Relaxed surfaces of Bi8Se9 (R-3m)

Miller indices refer to the conventional cell with roughly a = 4.2 Å, c = 102.7 Å. A slab's termination, or an adsorbate's site, needn't be the most stable one. Unless it was free, the lattice is the bulk crystal's, which may come from another functional.

A (0001) slab with Bi6Se9 beyond the crystal's formula (Bi14Se18), relaxed in r2SCAN+rVV10:
32
Lattice="4.1903 0 0 -2.0951 3.6289 0 0 0 73.8774" pbc="T T F"
Se 0 0 7.221
Bi 2.095 1.21 8.744
Se 0 2.419 10.664
Bi 0 0 12.573
Se 2.095 1.21 14.105
Se 0 2.419 16.858
Bi 0 0 18.384
Se 2.095 1.21 20.305
Bi 0 2.419 22.207
Se 0 0 23.74
Se 2.095 1.21 26.494
Bi 0 2.419 28.01
Se 0 0 29.944
Bi 2.095 1.21 31.815
Se 0 2.419 33.373
Bi 0 0 36.05
Bi 2.095 1.21 37.828
Se 0 2.419 40.504
Bi 0 0 42.062
Se 2.095 1.21 43.933
Bi 0 2.419 45.867
Se 0 0 47.384
Se 2.095 1.21 50.137
Bi 0 2.419 51.67
Se 0 0 53.572
Bi 2.095 1.21 55.494
Se 0 2.419 57.02
Se 0 0 59.772
Bi 2.095 1.21 61.304
Se 0 2.419 63.214
Bi 0 0 65.134
Se 2.095 1.21 66.657

A (0001) slab with Bi2Se3 beyond the crystal's formula (Bi10Se12), relaxed in r2SCAN+rVV10:
22
Lattice="4.1903 0 0 -2.0951 3.6289 0 0 0 54.606" pbc="T T F"
Se 0 0 7.221
Bi 2.095 1.21 8.742
Se 0 2.419 10.663
Bi 0 0 12.568
Se 2.095 1.21 14.1
Se 0 2.419 16.86
Bi 0 0 18.376
Se 2.095 1.21 20.309
Bi 0 2.419 22.181
Se 0 0 23.738
Bi 2.095 1.21 26.415
Bi 0 2.419 28.191
Se 0 0 30.868
Bi 2.095 1.21 32.425
Se 0 2.419 34.297
Bi 0 0 36.23
Se 2.095 1.21 37.746
Se 0 2.419 40.506
Bi 0 0 42.038
Se 2.095 1.21 43.943
Bi 0 2.419 45.864
Se 0 0 47.385

A (0001) slab with Bi6Se6 beyond the crystal's formula (Bi14Se15), relaxed in r2SCAN+rVV10:
29
Lattice="4.1903 0 0 -2.0951 3.6289 0 0 0 68.6025" pbc="T T F"
Se 0 0 7.24
Bi 2.095 1.21 8.754
Se 0 2.419 10.68
Bi 0 0 12.559
Se 2.095 1.21 14.114
Bi 0 2.419 16.788
Bi 0 0 18.559
Se 2.095 1.21 21.232
Bi 0 2.419 22.788
Se 0 0 24.662
Bi 2.095 1.21 26.591
Se 0 2.419 28.109
Se 0 0 30.862
Bi 2.095 1.21 32.391
Se 0 2.419 34.301
Bi 0 0 36.212
Se 2.095 1.21 37.74
Se 0 2.419 40.494
Bi 0 0 42.011
Se 2.095 1.21 43.94
Bi 0 2.419 45.815
Se 0 0 47.37
Bi 2.095 1.21 50.043
Bi 0 2.419 51.815
Se 0 0 54.489
Bi 2.095 1.21 56.043
Se 0 2.419 57.923
Bi 0 0 59.848
Se 2.095 1.21 61.363

A (0001) slab with Bi2 beyond the crystal's formula (Bi10Se9), relaxed in r2SCAN+rVV10:
19
Lattice="4.1903 0 0 -2.0951 3.6289 0 0 0 49.4957" pbc="T T F"
Bi 0 0 7.182
Bi 2.095 1.21 8.954
Se 0 2.419 11.682
Bi 0 0 13.234
Se 2.095 1.21 15.109
Bi 0 2.419 17.038
Se 0 0 18.555
Se 2.095 1.21 21.31
Bi 0 2.419 22.838
Se 0 0 24.748
Bi 2.095 1.21 26.657
Se 0 2.419 28.185
Se 0 0 30.941
Bi 2.095 1.21 32.458
Se 0 2.419 34.387
Bi 0 0 36.262
Se 2.095 1.21 37.814
Bi 0 2.419 40.542
Bi 0 0 42.313

A (0 1 -1 17) slab with H added as an adsorbate (Bi48HSe54), relaxed in RPBE with the first 68 atoms held:
103
Lattice="8.3806 0 0 2.0951 39.1099 0 0 0 21.2015" pbc="T T F"
Se 4.19 1.328 5.796
Se 8.381 1.328 5.796
Se 2.095 12.766 5.799
Se 6.285 12.766 5.799
Bi 2.095 27.277 6.149
Bi 6.285 27.277 6.149
Bi 2.095 22.5 6.191
Bi 6.285 22.5 6.191
Se 4.19 24.389 6.191
Se 8.381 24.389 6.191
Se 2.095 8.523 6.344
Se 6.285 8.523 6.344
Bi 4.19 11.023 6.256
Bi 8.381 11.023 6.256
Bi 2.095 17.876 6.301
Bi 6.285 17.876 6.301
Se 4.19 20.153 6.315
Se 8.381 20.153 6.315
Bi 4.19 38.729 6.284
Bi 8.381 38.729 6.284
Bi 4.19 6.43 6.391
Bi 8.381 6.43 6.391
Se 4.19 15.96 6.361
Se 8.381 15.96 6.361
Bi 4.19 34.165 6.421
Bi 8.381 34.165 6.421
Se 2.095 4.43 6.506
Se 6.285 4.43 6.506
Se 2.095 32.12 6.506
Se 6.285 32.12 6.506
Se 2.095 36.207 6.45
Se 6.285 36.207 6.45
Bi 4.19 29.405 6.585
Bi 8.381 29.405 6.585
Se 4.19 10.903 9.122
Se 8.381 10.903 9.122
Se 2.095 22.318 9.067
Se 6.285 22.318 9.067
Se 4.19 38.603 9.179
Se 8.381 38.603 9.179
Bi 2.095 8.944 9.333
Bi 6.285 8.944 9.333
Bi 4.19 15.802 9.305
Bi 8.381 15.802 9.305
Se 2.095 18.092 9.299
Se 6.285 18.092 9.299
Bi 4.19 20.328 9.259
Bi 8.381 20.328 9.259
Bi 2.095 27.323 9.316
Bi 6.285 27.323 9.316
Bi 2.095 4.402 9.369
Bi 6.285 4.402 9.369
Se 4.19 6.673 9.351
Se 8.381 6.673 9.351
Bi 4.19 25.133 9.385
Bi 8.381 25.133 9.385
Bi 2.095 32.128 9.443
Bi 6.285 32.128 9.443
Se 4.19 34.364 9.403
Se 8.381 34.364 9.403
Bi 2.095 36.654 9.396
Bi 6.285 36.654 9.396
Se 2.095 13.853 9.523
Se 6.285 13.853 9.523
Se 4.19 2.443 9.58
Se 8.381 2.443 9.58
Se 4.19 30.138 9.635
Se 8.381 30.138 9.635
Bi 2.095 23.045 12.132
Bi 6.286 23.045 12.132
Se 6.285 8.923 12.234
Se 4.19 20.332 12.202
Se 8.381 20.332 12.201
Bi 4.153 6.999 12.339
Bi 8.417 6.999 12.339
Se 2.096 8.948 12.27
Se 4.191 16.234 12.256
Se 8.38 16.234 12.256
Bi 2.095 18.292 12.282
Bi 6.286 18.293 12.282
Se 2.09 36.487 12.339
Se 6.292 36.487 12.339
Bi 4.304 2.513 12.398
Bi 8.267 2.514 12.398
Se 2.094 4.841 12.4
Se 6.286 4.765 12.436
Bi 2.096 13.737 12.411
Bi 6.286 13.734 12.41
Se 2.097 32.306 12.396
Se 6.283 32.306 12.396
Bi 4.191 34.559 12.407
Bi 8.381 34.553 12.406
Bi 4.19 25.171 12.548
Bi 8.381 25.171 12.549
Se 2.095 28.063 12.525
Se 6.286 28.063 12.525
Bi 4.191 29.947 12.518
Bi 8.381 29.947 12.518
Se 2.097 0.542 12.916
Se 6.285 0.699 12.931
Se 4.19 12.021 12.911
Se 8.382 12.021 12.911
H 2.097 0.984 14.337

A (0 1 -1 17) slab with H added as an adsorbate (Bi48HSe54), relaxed in RPBE with the first 68 atoms held:
103
Lattice="8.3806 0 0 2.0951 39.1099 0 0 0 21.2015" pbc="T T F"
Se 4.19 1.328 5.796
Se 8.381 1.328 5.796
Se 2.095 12.766 5.799
Se 6.285 12.766 5.799
Bi 2.095 27.277 6.149
Bi 6.285 27.277 6.149
Bi 2.095 22.5 6.191
Bi 6.285 22.5 6.191
Se 4.19 24.389 6.191
Se 8.381 24.389 6.191
Se 2.095 8.523 6.344
Se 6.285 8.523 6.344
Bi 4.19 11.023 6.256
Bi 8.381 11.023 6.256
Bi 2.095 17.876 6.301
Bi 6.285 17.876 6.301
Se 4.19 20.153 6.315
Se 8.381 20.153 6.315
Bi 4.19 38.729 6.284
Bi 8.381 38.729 6.284
Bi 4.19 6.43 6.391
Bi 8.381 6.43 6.391
Se 4.19 15.96 6.361
Se 8.381 15.96 6.361
Bi 4.19 34.165 6.421
Bi 8.381 34.165 6.421
Se 2.095 4.43 6.506
Se 6.285 4.43 6.506
Se 2.095 32.12 6.506
Se 6.285 32.12 6.506
Se 2.095 36.207 6.45
Se 6.285 36.207 6.45
Bi 4.19 29.405 6.585
Bi 8.381 29.405 6.585
Se 4.19 10.903 9.122
Se 8.381 10.903 9.122
Se 2.095 22.318 9.067
Se 6.285 22.318 9.067
Se 4.19 38.603 9.179
Se 8.381 38.603 9.179
Bi 2.095 8.944 9.333
Bi 6.285 8.944 9.333
Bi 4.19 15.802 9.305
Bi 8.381 15.802 9.305
Se 2.095 18.092 9.299
Se 6.285 18.092 9.299
Bi 4.19 20.328 9.259
Bi 8.381 20.328 9.259
Bi 2.095 27.323 9.316
Bi 6.285 27.323 9.316
Bi 2.095 4.402 9.369
Bi 6.285 4.402 9.369
Se 4.19 6.673 9.351
Se 8.381 6.673 9.351
Bi 4.19 25.133 9.385
Bi 8.381 25.133 9.385
Bi 2.095 32.128 9.443
Bi 6.285 32.128 9.443
Se 4.19 34.364 9.403
Se 8.381 34.364 9.403
Bi 2.095 36.654 9.396
Bi 6.285 36.654 9.396
Se 2.095 13.853 9.523
Se 6.285 13.853 9.523
Se 4.19 2.443 9.58
Se 8.381 2.443 9.58
Se 4.19 30.138 9.635
Se 8.381 30.138 9.635
H 2.095 0.04 11.807
Bi 2.094 23.045 12.133
Bi 6.285 23.045 12.133
Se 6.285 8.929 12.232
Se 4.19 20.332 12.201
Se 8.381 20.332 12.201
Bi 4.154 7.003 12.337
Bi 8.418 7.003 12.337
Se 2.095 8.954 12.266
Se 4.19 16.235 12.257
Se 8.38 16.235 12.257
Bi 2.095 18.293 12.282
Bi 6.285 18.292 12.281
Se 2.093 36.494 12.339
Se 6.287 36.493 12.339
Bi 4.304 2.523 12.411
Bi 8.266 2.523 12.411
Se 2.096 4.847 12.403
Se 6.285 4.778 12.437
Bi 2.095 13.737 12.411
Bi 6.285 13.735 12.411
Se 2.093 32.313 12.397
Se 6.287 32.312 12.396
Bi 4.19 34.564 12.408
Bi 8.38 34.555 12.406
Bi 4.189 25.17 12.55
Bi 8.379 25.171 12.549
Se 2.096 28.067 12.529
Se 6.285 28.067 12.528
Bi 4.191 29.949 12.519
Bi 8.381 29.95 12.519
Se 4.189 12.023 12.913
Se 8.381 12.023 12.914
Se 6.286 0.712 12.951
Se 2.095 0.627 13.17

A (0 1 -1 17) slab with H added as an adsorbate (Bi48HSe54), relaxed in RPBE with the first 68 atoms held:
103
Lattice="8.3806 0 0 2.0951 39.1099 0 0 0 21.2015" pbc="T T F"
Se 4.19 1.328 5.796
Se 8.381 1.328 5.796
Se 2.095 12.766 5.799
Se 6.285 12.766 5.799
Bi 2.095 27.277 6.149
Bi 6.285 27.277 6.149
Bi 2.095 22.5 6.191
Bi 6.285 22.5 6.191
Se 4.19 24.389 6.191
Se 8.381 24.389 6.191
Se 2.095 8.523 6.344
Se 6.285 8.523 6.344
Bi 4.19 11.023 6.256
Bi 8.381 11.023 6.256
Bi 2.095 17.876 6.301
Bi 6.285 17.876 6.301
Se 4.19 20.153 6.315
Se 8.381 20.153 6.315
Bi 4.19 38.729 6.284
Bi 8.381 38.729 6.284
Bi 4.19 6.43 6.391
Bi 8.381 6.43 6.391
Se 4.19 15.96 6.361
Se 8.381 15.96 6.361
Bi 4.19 34.165 6.421
Bi 8.381 34.165 6.421
Se 2.095 4.43 6.506
Se 6.285 4.43 6.506
Se 2.095 32.12 6.506
Se 6.285 32.12 6.506
Se 2.095 36.207 6.45
Se 6.285 36.207 6.45
Bi 4.19 29.405 6.585
Bi 8.381 29.405 6.585
Se 4.19 10.903 9.122
Se 8.381 10.903 9.122
Se 2.095 22.318 9.067
Se 6.285 22.318 9.067
Se 4.19 38.603 9.179
Se 8.381 38.603 9.179
Bi 2.095 8.944 9.333
Bi 6.285 8.944 9.333
Bi 4.19 15.802 9.305
Bi 8.381 15.802 9.305
Se 2.095 18.092 9.299
Se 6.285 18.092 9.299
Bi 4.19 20.328 9.259
Bi 8.381 20.328 9.259
Bi 2.095 27.323 9.316
Bi 6.285 27.323 9.316
Bi 2.095 4.402 9.369
Bi 6.285 4.402 9.369
Se 4.19 6.673 9.351
Se 8.381 6.673 9.351
Bi 4.19 25.133 9.385
Bi 8.381 25.133 9.385
Bi 2.095 32.128 9.443
Bi 6.285 32.128 9.443
Se 4.19 34.364 9.403
Se 8.381 34.364 9.403
Bi 2.095 36.654 9.396
Bi 6.285 36.654 9.396
Se 2.095 13.853 9.523
Se 6.285 13.853 9.523
Se 4.19 2.443 9.58
Se 8.381 2.443 9.58
Se 4.19 30.138 9.635
Se 8.381 30.138 9.635
Bi 6.286 23.145 12.1
Se 2.095 8.921 12.195
Se 6.285 8.92 12.195
Se 4.187 16.266 12.247
Se 8.385 16.266 12.247
Se 4.197 20.361 12.174
Se 8.374 20.361 12.174
Bi 4.19 6.918 12.307
Bi 8.381 6.918 12.307
Bi 2.095 18.308 12.266
Bi 6.285 18.336 12.274
Se 2.095 36.524 12.333
Se 6.285 36.523 12.332
Bi 4.19 2.327 12.445
Bi 8.381 2.327 12.445
Se 2.095 4.828 12.36
Se 6.285 4.828 12.36
Bi 2.095 13.743 12.416
Bi 6.285 13.74 12.418
Se 2.096 32.343 12.383
Se 6.286 32.339 12.381
Bi 4.189 34.602 12.399
Bi 8.381 34.602 12.399
Bi 4.211 25.308 12.525
Bi 8.361 25.308 12.526
Se 2.095 28.113 12.532
Bi 4.191 29.993 12.517
Bi 8.379 29.993 12.517
Se 6.285 28.119 12.577
Se 2.095 0.584 12.906
Se 6.286 0.584 12.906
Se 4.193 12.03 12.905
Se 8.379 12.03 12.905
Bi 2.096 23.148 13.079
H 2.095 23.666 14.849
